Relaxed structures: Nb(110) on N-ended Ta2N(11−21) (ε-Fe2N structure)

The metal film is strained to fit the substrate, and the learned potential PET-MAD placed it. DFT then relaxed the substrate's upper half and the film's two nearest planes, with the rest of the film rigid.

The substrate's slab alone (24 N and 48 Ta atoms), relaxed in r2SCAN+rVV10:
72
Lattice="7.2167 0 0 2.8489 14.1494 0 0 0 27.7655" pbc="T T F"
N 1.862 1.575 5.519
N 7.181 3.943 5.5
N 3.287 8.649 5.519
N 8.605 11.017 5.5
Ta 6.937 1.785 5.663
Ta 5.106 4.09 5.675
Ta 3.019 6.564 5.657
Ta 8.361 8.86 5.663
Ta 6.53 11.165 5.675
Ta 4.444 13.639 5.657
Ta 3.993 1.327 5.938
Ta 2.045 3.654 5.948
Ta 7.42 6.055 5.875
Ta 5.418 8.402 5.938
Ta 3.469 10.729 5.948
Ta 8.844 13.13 5.875
N 3.555 4.91 6.831
N 4.979 11.984 6.831
Ta 1.729 1.429 7.822
Ta 5.095 6.152 7.803
Ta 3.154 8.504 7.822
Ta 6.52 13.227 7.803
Ta 7.042 3.779 7.851
Ta 8.466 10.854 7.851
N 7.208 5.921 7.96
N 8.632 12.995 7.96
Ta 5.968 0.986 8.215
Ta 4.059 3.332 8.212
Ta 2.098 5.686 8.199
Ta 7.393 8.061 8.215
Ta 5.484 10.407 8.212
Ta 3.522 12.761 8.199
N 7.47 2.177 9.187
N 3.608 6.893 9.187
N 8.894 9.252 9.187
N 5.033 13.968 9.187
Ta 3.658 1.079 10.136
Ta 7.064 5.78 10.135
Ta 5.082 8.154 10.136
Ta 8.488 12.854 10.135
Ta 1.72 3.397 10.176
Ta 3.144 10.472 10.176
N 3.84 3.192 10.396
N 5.264 10.266 10.396
Ta 0.678 0.546 10.533
Ta 4.054 5.289 10.522
Ta 2.103 7.62 10.533
Ta 5.478 12.364 10.522
Ta 5.979 2.891 10.59
Ta 7.403 9.966 10.59
N 5.6 6.584 11.441
N 7.024 13.659 11.441
Ta 5.637 0.681 12.46
Ta 3.674 2.985 12.519
Ta 7.061 7.755 12.46
Ta 5.098 10.06 12.519
Ta 1.761 5.394 12.585
Ta 3.185 12.469 12.585
Ta 0.781 2.565 12.671
Ta 6.019 4.878 12.656
Ta 2.206 9.64 12.671
Ta 7.444 11.953 12.656
Ta 2.652 0.197 12.768
N 0.534 0.436 12.829
Ta 4.076 7.272 12.768
N 1.958 7.511 12.829
N 3.858 5.105 12.854
N 5.283 12.18 12.854
N 4.121 1.351 13.6
N 7.648 4.281 13.601
N 5.545 8.425 13.6
N 9.072 11.356 13.601

The strained film alone (52 Nb atoms), relaxed in r2SCAN+rVV10:
52
Lattice="7.2167 0 0 2.8489 14.1494 0 0 0 27.7655" pbc="T T F"
Nb 3.486 0.009 16.038
Nb 0.929 1.098 16.038
Nb 5.589 2.186 16.038
Nb 3.033 3.275 16.038
Nb 7.693 4.363 16.038
Nb 5.136 5.452 16.038
Nb 2.58 6.54 16.038
Nb 7.24 7.628 16.038
Nb 4.684 8.717 16.038
Nb 2.127 9.805 16.038
Nb 6.787 10.894 16.038
Nb 4.231 11.982 16.038
Nb 8.891 13.07 16.038
Nb 5.817 0.552 18.231
Nb 3.26 1.64 18.231
Nb 0.704 2.729 18.231
Nb 5.364 3.817 18.231
Nb 2.808 4.906 18.231
Nb 7.468 5.994 18.231
Nb 4.911 7.082 18.231
Nb 2.355 8.171 18.231
Nb 7.015 9.259 18.231
Nb 4.458 10.348 18.231
Nb 9.119 11.436 18.231
Nb 6.562 12.524 18.231
Nb 4.006 13.613 18.231
Nb 3.488 0.008 20.548
Nb 0.932 1.096 20.548
Nb 5.592 2.185 20.548
Nb 3.035 3.273 20.548
Nb 7.695 4.362 20.548
Nb 5.139 5.45 20.548
Nb 2.582 6.538 20.548
Nb 7.242 7.627 20.548
Nb 4.686 8.715 20.548
Nb 2.13 9.804 20.548
Nb 6.79 10.892 20.548
Nb 4.233 11.98 20.548
Nb 8.893 13.069 20.548
Nb 5.818 0.552 22.878
Nb 3.262 1.64 22.878
Nb 0.705 2.729 22.878
Nb 5.365 3.817 22.878
Nb 2.809 4.906 22.878
Nb 7.469 5.994 22.878
Nb 4.913 7.083 22.878
Nb 2.356 8.171 22.878
Nb 7.016 9.259 22.878
Nb 4.46 10.348 22.878
Nb 9.12 11.436 22.878
Nb 6.563 12.525 22.878
Nb 4.007 13.613 22.878
